Relaxed point defects in O5La2Y2Se (P-3m1)

Each is one defect in a periodic cell, named by the atoms that it adds and removes. Nearby atoms may have rearranged, and its site needn't be the most stable one. Unless it was free, the lattice is the bulk crystal's, which may come from another functional.

La in place of one O atom (La15O34Se7Y14, charge +2, atomic moments summing to 0.7 μB), loosely relaxed in r2SCAN:
70
Lattice="-7.7689 -6.7281 0 -9.7111 3.364 0 0 0 -12.9575" pbc="T T T"
O -9.731 -3.359 -12.945
O -5.804 -3.383 -12.926
O -9.72 3.345 -12.926
La -9.778 -1.082 -11.552
La -11.677 -4.457 -11.484
La -7.776 -4.458 -11.452
La -13.62 -1.112 -11.498
La -5.739 -1.092 -11.541
La -1.912 -1.122 -11.504
La -7.779 2.218 -11.476
O -7.758 -2.146 -10.889
O -9.718 -5.593 -10.754
O -3.854 -2.259 -10.805
O -11.667 -2.233 -10.81
O -9.712 1.143 -10.768
O -5.825 1.128 -10.798
O -15.566 -2.25 -10.737
O -11.722 -4.465 -9.053
O -1.98 -1.153 -9.057
O -13.564 -1.14 -9.064
O -9.79 -1.024 -9.106
O -5.712 -1.045 -9.093
O -7.728 2.17 -9.031
Y -7.756 -1.72 -8.77
Y -9.984 -5.774 -8.569
Y -11.667 -2.195 -8.554
Y -15.297 -2.44 -8.545
Y -3.854 -2.269 -8.547
Y -5.796 1.136 -8.47
Y -9.752 1.157 -8.5
La -7.803 -4.174 -7.125
Se -11.627 0.014 -6.491
Se -7.77 -0.041 -6.465
Se -3.899 -0.019 -6.456
Se -9.693 3.263 -6.467
Se -13.615 -3.393 -6.446
Se -5.42 -3.29 -6.423
Se -10.159 -3.249 -6.415
Y -1.965 -1.156 -4.475
Y -9.714 -1.119 -4.472
Y -5.823 -1.148 -4.459
Y -7.753 2.215 -4.471
Y -11.7 -4.548 -4.424
Y -13.531 -1.173 -4.429
Y -7.757 -4.581 -4.135
O -7.765 -2.351 -3.956
O -9.71 1.115 -3.962
O -9.701 -5.621 -3.894
O -15.535 -2.256 -3.884
O -11.646 -2.271 -3.901
O -3.867 -2.267 -3.919
O -5.85 1.074 -3.933
O -11.674 -4.52 -2.18
O -5.836 -1.156 -2.202
O -13.576 -1.148 -2.175
O -9.69 -1.132 -2.218
O -1.947 -1.133 -2.208
O -7.766 2.236 -2.22
O -7.768 -4.515 -2.016
La -11.631 -2.27 -1.516
La -3.872 -2.27 -1.531
La -7.77 -2.223 -1.459
La -9.706 1.121 -1.548
La -5.856 1.096 -1.513
La -9.757 -5.65 -1.441
La -15.485 -2.286 -1.436
O -7.778 0.027 -0.068
O -13.623 -3.37 -0.014
O -11.63 0.007 -0.013
O -3.869 -0.012 -0.014

La in place of one O atom (La15O34Se7Y14, charge +4, atomic moments summing to 0.8 μB), loosely relaxed in r2SCAN:
70
Lattice="-7.7689 -6.7281 0 -9.7111 3.364 0 0 0 -12.9575" pbc="T T T"
O -5.819 -3.401 -12.94
O -7.802 -0.126 -12.879
O -11.667 0.016 -12.898
O -3.747 0.034 -12.876
O -13.708 -3.266 -12.85
La -7.812 -4.487 -12.153
La -11.594 -4.496 -11.392
La -13.606 -1.161 -11.389
La -5.888 -1.181 -11.384
La -9.679 -1.096 -11.397
La -1.982 -1.112 -11.41
La -7.781 2.303 -11.38
O -5.824 1.111 -10.804
O -11.585 -2.256 -10.724
O -3.954 -2.295 -10.721
O -9.722 1.2 -10.722
O -9.415 -5.421 -10.467
O -7.816 -2.546 -10.481
O -15.843 -2.089 -10.42
La -7.705 -4.448 -9.061
O -11.731 -4.509 -9.007
O -13.47 -1.226 -8.97
O -2.096 -1.207 -9.002
O -9.685 -0.951 -8.972
O -5.831 -1.038 -8.984
O -7.683 2.191 -8.981
Y -3.957 -2.365 -8.452
Y -11.523 -2.231 -8.461
Y -5.809 1.118 -8.492
Y -9.792 1.234 -8.46
Y -7.78 -1.656 -8.163
Y -2.424 0.811 -8.242
Y -15.032 -2.546 -8.145
Se -7.779 -6.588 -6.657
Se -9.576 -3.425 -6.665
Se -5.926 -3.438 -6.627
Se -11.657 -0.001 -6.477
Se -13.365 -3.469 -6.356
Se -4.056 -0.116 -6.355
Se -7.787 0.239 -6.366
Y -7.764 -4.484 -4.473
Y -1.964 -1.166 -4.524
Y -13.544 -1.12 -4.505
Y -9.74 -1.081 -4.515
Y -11.642 -4.522 -4.422
Y -5.838 -1.114 -4.428
Y -7.75 2.265 -4.419
O -9.686 -5.618 -3.997
O -11.597 -2.274 -3.967
O -3.931 -2.284 -3.966
O -15.54 -2.222 -3.993
O -7.787 -2.25 -4.003
O -9.709 1.179 -3.97
O -5.831 1.119 -3.874
O -1.98 -1.166 -2.267
O -13.545 -1.139 -2.253
O -9.731 -1.07 -2.262
O -11.676 -4.488 -2.17
O -5.813 -1.109 -2.173
O -7.76 2.229 -2.169
O -7.774 -4.481 -2.124
La -9.77 -5.683 -1.621
La -15.456 -2.256 -1.604
La -7.8 -2.158 -1.62
La -3.883 -2.284 -1.512
La -11.619 -2.227 -1.514
La -9.741 1.141 -1.517
La -5.829 1.115 -1.453
O -9.713 -3.325 -0.008
O -0.038 -0.006 -0.006

La in place of one O atom (La15O34Se7Y14, charge -2, atomic moments summing to 0.7 μB), loosely relaxed in r2SCAN:
70
Lattice="-7.7689 -6.7281 0 -9.7111 3.364 0 0 0 -12.9575" pbc="T T T"
La -11.667 -4.45 -11.48
La -1.945 -1.158 -11.483
La -13.582 -1.116 -11.481
La -9.742 -1.092 -11.457
La -5.773 -1.111 -11.462
La -7.779 2.181 -11.451
La -7.777 -4.491 -11.238
O -7.767 -2.169 -10.951
O -9.812 -5.677 -10.874
O -15.461 -2.3 -10.884
O -3.869 -2.283 -10.8
O -11.652 -2.25 -10.804
O -5.798 1.134 -10.84
O -9.747 1.16 -10.779
O -13.459 -1.185 -9.052
O -11.78 -4.509 -9.046
O -2.034 -1.216 -9.044
O -9.858 -0.998 -9.047
O -5.633 -1.048 -9.049
O -7.694 2.246 -9.042
Y -7.767 -1.78 -8.714
Y -9.951 -5.761 -8.613
Y -15.326 -2.342 -8.6
Y -11.577 -2.292 -8.495
Y -3.909 -2.35 -8.488
Y -5.876 1.09 -8.489
Y -9.699 1.202 -8.507
La -7.802 -4.385 -7.606
Se -13.602 -3.371 -6.431
Se -11.646 0.005 -6.433
Se -7.773 0.004 -6.415
Se -3.894 -0.001 -6.426
Se -5.621 -3.277 -6.325
Se -9.939 -3.249 -6.306
Se -9.703 3.199 -6.341
Y -1.957 -1.13 -4.458
Y -7.754 2.249 -4.458
Y -11.668 -4.51 -4.441
Y -13.569 -1.136 -4.441
Y -9.709 -1.102 -4.443
Y -5.838 -1.114 -4.45
Y -7.764 -4.494 -4.339
O -9.698 -5.606 -3.888
O -7.772 -2.267 -3.893
O -15.545 -2.234 -3.882
O -11.665 -2.25 -3.888
O -3.88 -2.24 -3.897
O -9.709 1.114 -3.905
O -5.83 1.111 -3.908
O -11.646 -4.513 -2.189
O -13.6 -1.132 -2.181
O -9.698 -1.132 -2.188
O -5.854 -1.129 -2.195
O -1.945 -1.117 -2.195
O -7.757 2.259 -2.205
O -7.768 -4.489 -2.132
La -11.646 -2.259 -1.503
La -3.897 -2.243 -1.511
La -9.699 1.129 -1.513
La -5.833 1.116 -1.494
La -9.706 -5.619 -1.44
La -15.534 -2.246 -1.429
La -7.775 -2.25 -1.421
O -13.569 -3.378 -0.07
O -7.782 0.044 -0.073
O -3.911 -0.036 -0.071
O -9.715 3.27 -0.054
O -9.786 -3.336 -0.047
O -5.745 -3.332 -0.047
O -11.64 -0.006 -0.021

La in place of one Se atom (La15O35Se6Y14, charge +1, atomic moments summing to 2.5 μB), loosely relaxed in r2SCAN:
70
Lattice="-7.7689 -6.7281 0 -9.7111 3.364 0 0 0 -12.9575" pbc="T T T"
O -7.811 -6.644 -12.933
O -13.552 -3.358 -12.876
O -3.927 0.031 -12.91
La -9.717 -1.236 -11.541
La -2.03 -1.077 -11.518
La -7.799 2.272 -11.468
La -11.721 -4.487 -11.381
La -7.804 -4.498 -11.441
La -13.567 -1.122 -11.437
La -5.877 -1.122 -11.408
O -9.76 1.071 -10.996
O -15.533 -2.236 -10.779
O -3.928 -2.243 -10.773
O -9.748 -5.596 -10.732
O -11.668 -2.268 -10.716
O -7.775 -2.263 -10.741
O -5.928 1.144 -10.678
O -9.744 -1.241 -9.083
O -2.002 -1.158 -9.119
O -11.719 -4.505 -8.964
O -7.79 -4.47 -9.028
O -13.558 -1.093 -8.998
O -5.846 -1.128 -8.992
O -8.002 2.256 -8.914
Y -9.889 0.925 -8.832
Y -9.713 -5.635 -8.458
Y -7.794 -2.275 -8.461
Y -3.916 -2.227 -8.47
Y -15.555 -2.12 -8.536
Y -11.681 -2.292 -8.444
Y -5.881 1.093 -8.418
Se -9.722 -3.385 -6.48
Se -5.811 -3.395 -6.469
Se -7.696 -0.13 -6.464
Se -3.884 0.007 -6.475
Se -11.575 0.13 -6.499
La -9.171 2.404 -6.464
Se -13.748 -3.385 -6.449
Y -11.613 -4.465 -4.49
Y -7.746 -4.51 -4.49
Y -13.579 -1.1 -4.495
Y -9.679 -1.1 -4.529
Y -5.808 -1.149 -4.489
Y -2.047 -1.033 -4.398
Y -7.513 2.275 -4.117
O -11.643 -2.217 -3.999
O -7.776 -2.241 -3.959
O -9.619 1.306 -4.019
O -9.737 -5.565 -3.91
O -3.897 -2.262 -3.925
O -15.472 -2.229 -3.851
O -5.704 1.078 -3.855
O -9.712 -1.041 -2.272
O -7.76 -4.48 -2.223
O -11.64 -4.448 -2.195
O -13.578 -1.122 -2.217
O -5.812 -1.139 -2.21
O -1.951 -1.102 -2.137
O -7.712 2.24 -1.954
La -11.646 -2.216 -1.553
La -7.761 -2.217 -1.554
La -9.692 -5.55 -1.501
La -3.897 -2.279 -1.5
La -9.725 1.142 -1.482
La -15.534 -2.163 -1.433
La -5.731 1.067 -1.409
O -5.829 -3.374 -0.044
O -9.703 -3.333 -0.009
O -11.696 -0.057 -0.05
O -7.738 -0.091 -0.007

La in place of one Se atom (La15O35Se6Y14, charge +3, atomic moments summing to 1.2 μB), loosely relaxed in r2SCAN:
70
Lattice="-7.7689 -6.7281 0 -9.7111 3.364 0 0 0 -12.9575" pbc="T T T"
O -7.756 -6.679 -12.921
O -13.627 -3.422 -12.896
O -5.765 -3.367 -12.94
O -3.945 0.026 -12.863
La -9.71 -1.316 -11.576
La -7.737 -4.473 -11.463
La -1.95 -1.041 -11.47
La -7.78 2.296 -11.471
La -11.761 -4.502 -11.416
La -13.559 -1.08 -11.415
La -5.808 -1.101 -11.372
O -9.735 1.001 -11.025
O -9.738 -5.56 -10.769
O -7.71 -2.248 -10.757
O -11.691 -2.281 -10.741
O -15.503 -2.233 -10.74
O -3.789 -2.168 -10.652
O -5.968 1.156 -10.602
O -9.716 -1.382 -9.11
O -11.718 -4.508 -8.975
O -7.755 -4.447 -9.047
O -13.566 -1.077 -8.981
O -5.791 -1.118 -8.932
O -1.657 -1.041 -8.85
Y -9.74 0.757 -8.902
O -8.13 2.322 -8.786
Y -9.705 -5.479 -8.539
Y -11.697 -2.31 -8.46
Y -7.736 -2.289 -8.462
Y -15.536 -2.126 -8.52
Y -3.853 -2.224 -8.401
Y -5.831 1.091 -8.378
La -9.712 2.383 -6.607
Se -13.756 -3.385 -6.465
Se -9.707 -3.368 -6.468
Se -5.821 -3.37 -6.46
Se -11.611 0.036 -6.504
Se -7.791 0.03 -6.485
Se -3.705 0.004 -6.449
Y -11.613 -4.47 -4.489
Y -7.763 -4.459 -4.469
Y -13.616 -1.134 -4.498
Y -9.715 -1.12 -4.54
Y -5.82 -1.141 -4.487
Y -2.117 -1.102 -4.221
O -9.713 1.415 -4.179
Y -7.577 2.239 -4.247
O -11.653 -2.227 -4.003
O -7.782 -2.21 -3.977
O -9.695 -5.616 -3.913
O -15.549 -2.279 -3.939
O -3.922 -2.284 -3.901
O -5.744 1.087 -3.92
O -9.724 -0.998 -2.3
O -11.633 -4.464 -2.216
O -7.755 -4.451 -2.21
O -13.617 -1.158 -2.242
O -5.81 -1.141 -2.235
O -1.971 -1.121 -2.062
O -7.745 2.208 -2.101
La -11.659 -2.213 -1.574
La -7.763 -2.181 -1.562
La -9.692 -5.528 -1.478
La -15.545 -2.218 -1.485
La -5.767 1.074 -1.456
La -3.932 -2.314 -1.443
La -9.71 1.132 -1.401
O -11.712 -0.081 -0.057
O -7.721 -0.049 -0.059
O -9.699 -3.332 -0.044

La in place of one Se atom (La15O35Se6Y14, charge +5), loosely relaxed in r2SCAN:
70
Lattice="-7.7689 -6.7281 0 -9.7111 3.364 0 0 0 -12.9575" pbc="T T T"
O -7.821 -0.148 -12.955
O -3.989 -0.043 -12.951
O -13.714 -3.501 -12.914
O -5.753 -3.349 -12.903
O -11.622 -0.027 -12.927
O -9.68 3.267 -12.751
La -7.699 -4.584 -11.47
La -11.894 -4.508 -11.534
La -9.646 -1.361 -11.459
La -13.484 -1.015 -11.485
La -5.835 -1.175 -11.354
La -1.9 -1.118 -11.391
La -7.835 2.247 -11.36
O -9.829 -5.524 -10.886
O -11.67 -2.311 -10.755
O -15.394 -2.201 -10.759
O -9.73 0.909 -10.778
O -7.683 -2.454 -10.608
O -3.806 -2.142 -10.598
O -6.011 1.07 -10.587
O -11.884 -4.469 -9.053
O -9.667 -1.43 -8.978
O -13.396 -1.008 -8.999
O -5.842 -1.17 -8.851
O -7.756 -4.858 -8.839
O -1.664 -0.976 -8.83
Y -10.019 -5.443 -8.741
O -8.143 2.381 -8.744
Y -15.225 -2.09 -8.613
Y -9.709 0.669 -8.642
Y -11.665 -2.319 -8.474
Y -7.702 -2.428 -8.379
Y -3.857 -2.199 -8.359
Y -5.922 1.053 -8.355
La -9.819 3.258 -7.114
Se -9.617 -3.666 -6.496
Se -5.832 -3.538 -6.46
Se -13.664 -3.342 -6.504
Se -3.786 0.027 -6.504
Se -7.892 0.087 -6.366
Se -11.474 0.166 -6.362
O -9.7 3.028 -4.981
Y -9.666 -1.458 -4.636
Y -5.871 -1.183 -4.477
Y -11.693 -4.524 -4.436
Y -13.532 -1.08 -4.444
Y -7.588 2.355 -4.389
Y -7.718 -4.674 -4.253
Y -2.111 -0.994 -4.331
O -7.768 -2.424 -3.974
O -11.629 -2.32 -4.021
O -15.37 -2.216 -3.853
O -3.939 -2.226 -3.938
O -5.79 1.067 -3.949
O -9.819 -5.567 -3.816
O -9.685 -0.924 -2.487
O -5.867 -1.17 -2.257
O -1.845 -1.181 -2.186
O -13.516 -1.116 -2.169
O -7.899 2.154 -2.25
O -7.745 -4.608 -2.065
O -11.713 -4.473 -2.135
La -7.785 -2.261 -1.552
La -11.562 -2.206 -1.596
La -3.911 -2.237 -1.488
La -5.877 1.049 -1.514
La -9.783 -5.601 -1.416
La -15.434 -2.286 -1.443
La -9.708 1.064 -1.238
O -9.684 -3.263 -0.118

La in place of one Se atom (La15O35Se6Y14, charge -1, atomic moments summing to 1.3 μB), loosely relaxed in r2SCAN:
70
Lattice="-7.7689 -6.7281 0 -9.7111 3.364 0 0 0 -12.9575" pbc="T T T"
O -17.392 -3.294 -12.872
O -13.603 -3.331 -12.868
O -9.71 -3.348 -12.948
O -5.775 -3.348 -12.921
O -11.689 -0.055 -12.912
O -3.933 0.005 -12.9
La -11.686 -4.497 -11.458
La -7.715 -4.51 -11.46
La -9.688 -1.235 -11.545
La -1.904 -1.119 -11.486
La -7.707 2.27 -11.53
La -13.571 -1.114 -11.413
La -5.797 -1.135 -11.423
O -9.678 1.054 -10.974
O -9.701 -5.603 -10.798
O -11.651 -2.271 -10.752
O -7.715 -2.263 -10.757
O -15.519 -2.257 -10.72
O -3.81 -2.211 -10.684
O -5.812 1.091 -10.747
O -9.67 -1.276 -9.12
O -7.72 2.175 -9.11
O -11.671 -4.51 -9.036
O -7.746 -4.475 -9.041
O -13.6 -1.136 -9.009
O -5.795 -1.131 -8.971
O -1.751 -1.121 -8.923
Y -9.57 0.895 -8.803
Y -9.681 -5.523 -8.539
Y -15.559 -2.302 -8.454
Y -11.661 -2.299 -8.48
Y -7.732 -2.289 -8.47
Y -5.804 1.102 -8.471
Y -3.846 -2.284 -8.433
Se -11.715 -0.189 -6.554
Se -13.617 -3.398 -6.497
Se -9.701 -3.386 -6.502
Se -5.84 -3.377 -6.492
Se -3.724 -0.013 -6.455
Se -7.841 0.096 -6.531
La -10.254 2.325 -6.412
Y -7.775 -4.571 -4.485
Y -13.59 -1.089 -4.493
Y -9.718 -1.114 -4.51
Y -5.825 -1.104 -4.478
Y -11.7 -4.435 -4.441
Y -7.729 2.359 -4.4
Y -2.217 -0.843 -4.072
O -7.79 -2.205 -3.976
O -9.732 1.125 -4.014
O -5.866 1.134 -3.96
O -3.959 -2.305 -3.916
O -15.456 -2.169 -3.904
O -11.668 -2.206 -3.95
O -9.791 -5.352 -3.804
O -7.757 -4.482 -2.177
O -5.895 -1.166 -2.228
O -13.598 -1.078 -2.178
O -9.724 -1.1 -2.223
O -11.728 -4.354 -2.13
O -7.722 2.269 -2.147
O -1.862 -1.106 -1.912
La -7.791 -2.236 -1.566
La -5.771 1.057 -1.551
La -15.534 -2.205 -1.503
La -11.69 -2.16 -1.51
La -3.932 -2.205 -1.477
La -9.646 1.125 -1.536
La -9.776 -5.504 -1.444
O -7.717 -0.062 -0.038

La in place of one Se atom (La15O35Se6Y14, charge +2, atomic moments summing to 1.9 μB), loosely relaxed in r2SCAN:
70
Lattice="-7.7689 -6.7281 0 -9.7111 3.364 0 0 0 -12.9575" pbc="T T T"
O -13.578 -3.371 -12.903
O -5.782 -3.357 -12.942
O -3.943 0.01 -12.897
La -7.712 -4.472 -11.463
La -9.7 -1.25 -11.539
La -1.922 -1.09 -11.474
La -7.694 2.284 -11.519
La -11.693 -4.487 -11.45
La -13.547 -1.105 -11.403
La -5.791 -1.119 -11.389
O -9.68 1.062 -11.012
O -9.703 -5.588 -10.8
O -15.509 -2.232 -10.755
O -11.655 -2.266 -10.725
O -7.718 -2.244 -10.745
O -3.793 -2.191 -10.663
O -5.823 1.107 -10.725
O -9.684 -1.259 -9.087
O -7.743 2.216 -9.091
O -11.672 -4.488 -9.006
O -7.743 -4.457 -9.046
O -13.584 -1.108 -8.983
O -5.796 -1.115 -8.938
O -1.672 -1.081 -8.891
Y -9.556 0.904 -8.86
Y -9.692 -5.482 -8.576
Y -11.663 -2.274 -8.459
Y -7.732 -2.276 -8.462
Y -15.532 -2.231 -8.517
Y -5.807 1.121 -8.463
Y -3.854 -2.254 -8.414
Se -13.7 -3.395 -6.47
Se -9.701 -3.382 -6.475
Se -5.842 -3.375 -6.47
Se -11.713 -0.078 -6.467
Se -7.868 0.136 -6.492
La -10.171 2.392 -6.461
Se -3.662 -0.021 -6.45
Y -11.636 -4.465 -4.478
Y -7.784 -4.471 -4.457
Y -13.64 -1.142 -4.491
Y -9.749 -1.111 -4.523
Y -5.861 -1.143 -4.493
Y -7.63 2.244 -4.321
Y -2.186 -1.092 -4.109
O -9.773 1.349 -4.051
O -11.663 -2.241 -3.974
O -7.806 -2.198 -3.979
O -15.564 -2.274 -3.94
O -3.994 -2.294 -3.867
O -5.769 1.087 -3.938
O -9.74 -5.591 -3.847
O -9.74 -1.023 -2.278
O -11.657 -4.463 -2.191
O -7.762 -4.444 -2.204
O -13.624 -1.153 -2.223
O -5.838 -1.133 -2.232
O -7.735 2.218 -2.132
O -1.993 -1.118 -1.948
La -7.789 -2.18 -1.553
La -15.559 -2.227 -1.497
La -11.675 -2.213 -1.547
La -5.776 1.072 -1.478
La -9.701 -5.519 -1.436
La -3.972 -2.315 -1.41
La -9.698 1.14 -1.445
O -7.729 -0.055 -0.067
O -7.719 -6.656 -0.001
O -9.7 -3.318 -0.03
O -11.707 -0.086 -0.001

La in place of one Se atom (La15O35Se6Y14, charge +4, atomic moments summing to 0.7 μB), loosely relaxed in r2SCAN:
70
Lattice="-7.7689 -6.7281 0 -9.7111 3.364 0 0 0 -12.9575" pbc="T T T"
O -13.701 -3.474 -12.917
O -5.76 -3.367 -12.922
O -11.636 -0.025 -12.937
O -9.69 3.283 -12.769
La -11.872 -4.498 -11.526
La -9.653 -1.355 -11.46
La -13.498 -1.037 -11.46
La -7.713 -4.588 -11.444
La -5.84 -1.181 -11.355
La -1.913 -1.12 -11.378
La -7.822 2.243 -11.356
O -9.832 -5.528 -10.87
O -11.668 -2.302 -10.759
O -15.412 -2.213 -10.752
O -9.724 0.92 -10.815
O -7.69 -2.441 -10.625
O -3.825 -2.164 -10.617
O -5.977 1.065 -10.626
O -11.871 -4.46 -9.055
O -9.664 -1.427 -8.996
O -13.427 -1.026 -8.982
O -7.781 -4.823 -8.863
O -5.848 -1.165 -8.87
O -1.722 -1.005 -8.876
O -8.045 2.312 -8.807
Y -10.001 -5.441 -8.709
Y -9.667 0.696 -8.662
Y -15.288 -2.147 -8.582
Y -11.668 -2.307 -8.458
Y -7.707 -2.428 -8.38
Y -3.858 -2.21 -8.369
Y -5.933 1.07 -8.374
La -9.911 3.18 -7.044
Se -9.668 -3.601 -6.497
Se -5.84 -3.531 -6.452
Se -13.634 -3.343 -6.483
Se -3.794 0.034 -6.5
Se -7.864 0.068 -6.354
Se -11.461 0.187 -6.361
O -9.686 3 -4.877
Y -9.662 -1.452 -4.628
Y -5.866 -1.181 -4.484
Y -13.53 -1.076 -4.458
Y -11.689 -4.51 -4.443
Y -7.577 2.367 -4.397
Y -7.724 -4.687 -4.291
Y -2.119 -0.987 -4.335
O -7.762 -2.424 -3.963
O -11.631 -2.306 -3.999
O -15.359 -2.202 -3.851
O -3.937 -2.229 -3.929
O -5.778 1.069 -3.934
O -9.825 -5.559 -3.825
O -9.681 -0.918 -2.47
O -5.863 -1.169 -2.251
O -1.847 -1.182 -2.183
O -13.515 -1.112 -2.174
O -7.88 2.155 -2.241
O -7.744 -4.603 -2.093
O -11.707 -4.467 -2.129
La -7.779 -2.261 -1.552
La -11.569 -2.201 -1.585
La -15.437 -2.275 -1.451
La -3.909 -2.242 -1.484
La -5.862 1.049 -1.516
La -9.771 -5.599 -1.426
La -9.705 1.072 -1.234
O -9.68 -3.275 -0.11
O -7.804 -0.14 -0.004
O -3.964 -0.046 0

La in place of one Se atom (La15O35Se6Y14, charge -2, atomic moments summing to 0.8 μB), loosely relaxed in r2SCAN:
70
Lattice="-7.7689 -6.7281 0 -9.7111 3.364 0 0 0 -12.9575" pbc="T T T"
O -7.737 -6.665 -12.939
O -9.7 -3.372 -12.926
O -5.813 -3.358 -12.921
O -11.696 -0.042 -12.877
O -3.889 -0.011 -12.9
O -13.573 -3.32 -12.845
La -7.694 2.251 -11.552
La -11.648 -4.497 -11.452
La -7.738 -4.498 -11.456
La -9.697 -1.178 -11.533
La -1.936 -1.143 -11.508
La -13.586 -1.144 -11.401
La -5.814 -1.138 -11.432
O -9.677 1.102 -10.935
O -9.684 -5.637 -10.772
O -11.633 -2.27 -10.756
O -7.74 -2.24 -10.77
O -5.784 1.086 -10.782
O -15.552 -2.273 -10.741
O -3.858 -2.241 -10.72
O -7.751 -4.425 -9.057
O -9.677 -1.195 -9.12
O -7.656 2.163 -9.141
O -11.639 -4.516 -9.044
O -13.596 -1.157 -9.024
O -1.88 -1.196 -8.962
O -5.797 -1.131 -8.998
Y -9.609 1.03 -8.769
Y -9.616 -5.6 -8.524
Y -15.635 -2.353 -8.456
Y -11.643 -2.296 -8.494
Y -3.863 -2.312 -8.455
Y -7.756 -2.249 -8.482
Y -5.784 1.104 -8.496
Se -11.719 -0.223 -6.561
Se -7.826 0.091 -6.563
Se -13.62 -3.39 -6.509
Se -9.694 -3.401 -6.527
Se -5.85 -3.374 -6.501
Se -3.772 -0.003 -6.484
La -10.267 2.239 -6.168
Y -7.754 -4.596 -4.493
Y -9.683 -1.167 -4.512
Y -13.582 -1.061 -4.495
Y -5.866 -1.098 -4.474
Y -11.714 -4.382 -4.447
Y -7.653 2.378 -4.371
Y -2.424 -0.712 -4.054
O -7.786 -2.232 -3.972
O -9.42 0.962 -4.002
O -5.831 1.13 -3.953
O -4.023 -2.301 -3.905
O -11.68 -2.192 -3.939
O -15.416 -2.141 -3.9
O -9.803 -5.25 -3.849
O -7.747 -4.447 -2.18
O -5.927 -1.157 -2.207
O -13.59 -1.074 -2.158
O -9.735 -1.117 -2.196
O -11.703 -4.34 -2.115
O -7.628 2.287 -2.099
O -1.931 -1.187 -1.984
La -9.62 1.172 -1.638
La -9.725 -5.531 -1.467
La -15.55 -2.2 -1.507
La -11.69 -2.157 -1.485
La -7.808 -2.232 -1.54
La -3.96 -2.22 -1.46
La -5.718 1.054 -1.537
O -7.734 -0.038 -0.006

Y in place of one O atom (La14O34Se7Y15, charge +1, atomic moments summing to 1.4 μB), loosely relaxed in r2SCAN:
70
Lattice="-7.7689 -6.7281 0 -9.7111 3.364 0 0 0 -12.9575" pbc="T T T"
O -5.809 -3.363 -12.947
O -9.723 -3.347 -12.944
O -9.721 3.343 -12.949
La -11.691 -4.444 -11.503
La -1.939 -1.152 -11.51
La -13.579 -1.103 -11.508
La -9.741 -1.11 -11.511
La -5.776 -1.109 -11.502
La -7.786 2.198 -11.497
La -7.773 -4.484 -11.324
O -9.782 -5.635 -10.807
O -15.485 -2.283 -10.797
O -3.886 -2.26 -10.796
O -11.641 -2.232 -10.798
O -7.758 -2.169 -10.805
O -9.722 1.134 -10.794
O -5.828 1.123 -10.808
O -11.766 -4.449 -9.059
O -2.013 -1.213 -9.067
O -13.486 -1.137 -9.065
O -9.757 -1.012 -9.069
O -5.745 -1.038 -9.056
O -7.745 2.139 -9.055
Y -10.076 -5.8 -8.632
Y -15.196 -2.449 -8.614
Y -7.758 -1.829 -8.63
Y -3.903 -2.305 -8.513
Y -11.59 -2.224 -8.516
Y -5.828 1.123 -8.469
Y -9.76 1.174 -8.514
Y -7.788 -4.476 -7.298
Se -11.655 0.004 -6.47
Se -13.563 -3.381 -6.438
Se -9.88 -3.262 -6.419
Se -5.662 -3.293 -6.433
Se -7.774 0.029 -6.439
Se -3.912 -0.02 -6.442
Se -9.695 3.191 -6.416
Y -13.566 -1.14 -4.461
Y -9.709 -1.091 -4.46
Y -5.841 -1.11 -4.457
Y -1.968 -1.137 -4.465
Y -7.745 2.245 -4.452
Y -11.658 -4.508 -4.45
Y -7.765 -4.491 -4.231
O -9.688 -5.603 -3.906
O -7.772 -2.271 -3.908
O -3.892 -2.251 -3.937
O -15.552 -2.228 -3.901
O -11.646 -2.247 -3.93
O -9.71 1.13 -3.934
O -5.824 1.116 -3.926
O -11.645 -4.498 -2.198
O -13.591 -1.131 -2.201
O -9.703 -1.115 -2.204
O -5.841 -1.127 -2.204
O -1.953 -1.121 -2.206
O -7.762 2.254 -2.201
O -7.769 -4.488 -2.096
La -11.645 -2.248 -1.534
La -3.892 -2.247 -1.537
La -9.708 1.131 -1.536
La -5.827 1.117 -1.516
La -9.726 -5.624 -1.445
La -15.515 -2.25 -1.445
La -7.772 -2.224 -1.446
O -13.583 -3.363 -0.043
O -11.651 0.001 -0.016
O -7.776 0.012 -0.048
O -3.893 -0.016 -0.045

Y in place of one O atom (La14O34Se7Y15, charge +3, atomic moments summing to 1.6 μB), loosely relaxed in r2SCAN:
70
Lattice="-7.7689 -6.7281 0 -9.7111 3.364 0 0 0 -12.9575" pbc="T T T"
O -13.698 -3.275 -12.872
O -7.796 -0.122 -12.888
O -11.655 0.01 -12.93
O -3.74 0.051 -12.877
La -7.767 -4.476 -11.978
La -11.588 -4.498 -11.407
La -13.602 -1.156 -11.417
La -5.874 -1.168 -11.412
La -9.676 -1.104 -11.426
La -1.97 -1.103 -11.429
La -7.781 2.306 -11.408
O -11.582 -2.261 -10.763
O -3.942 -2.288 -10.763
O -5.819 1.12 -10.832
O -9.72 1.197 -10.762
O -7.772 -2.57 -10.458
O -9.38 -5.41 -10.409
O -15.858 -2.052 -10.408
O -11.761 -4.495 -9.026
O -13.436 -1.211 -9.019
O -2.096 -1.226 -9.027
O -5.801 -1.024 -9.022
O -9.705 -0.934 -9.018
O -7.692 2.149 -9.024
Y -7.767 -4.487 -8.904
Y -3.96 -2.375 -8.487
Y -11.515 -2.243 -8.487
Y -5.816 1.115 -8.49
Y -9.792 1.241 -8.486
Y -15.049 -2.545 -8.285
Y -7.785 -1.683 -8.296
Y -2.433 0.813 -8.294
Se -7.782 -6.584 -6.681
Se -5.952 -3.454 -6.696
Se -9.567 -3.428 -6.691
Se -11.658 -0.001 -6.496
Se -13.4 -3.455 -6.38
Se -4.054 -0.119 -6.373
Se -7.792 0.195 -6.397
Y -11.644 -4.519 -4.46
Y -7.768 -4.487 -4.524
Y -1.966 -1.155 -4.545
Y -13.549 -1.133 -4.54
Y -9.727 -1.084 -4.542
Y -5.85 -1.114 -4.459
Y -7.748 2.265 -4.467
O -9.692 -5.618 -4.026
O -11.589 -2.273 -3.992
O -3.94 -2.292 -3.994
O -15.536 -2.223 -4.028
O -7.784 -2.25 -4.03
O -9.716 1.181 -3.995
O -5.831 1.115 -3.9
O -1.981 -1.155 -2.286
O -13.546 -1.146 -2.281
O -9.718 -1.074 -2.283
O -11.671 -4.49 -2.2
O -7.767 -4.483 -2.221
O -5.816 -1.109 -2.195
O -7.759 2.233 -2.203
La -9.734 -5.656 -1.624
La -15.485 -2.241 -1.625
La -7.795 -2.197 -1.628
La -3.884 -2.286 -1.544
La -11.614 -2.231 -1.54
La -9.738 1.145 -1.544
La -5.828 1.12 -1.485
O -5.799 -3.397 -0.041
O -9.694 -3.329 -0.043
O -0.037 0 -0.042
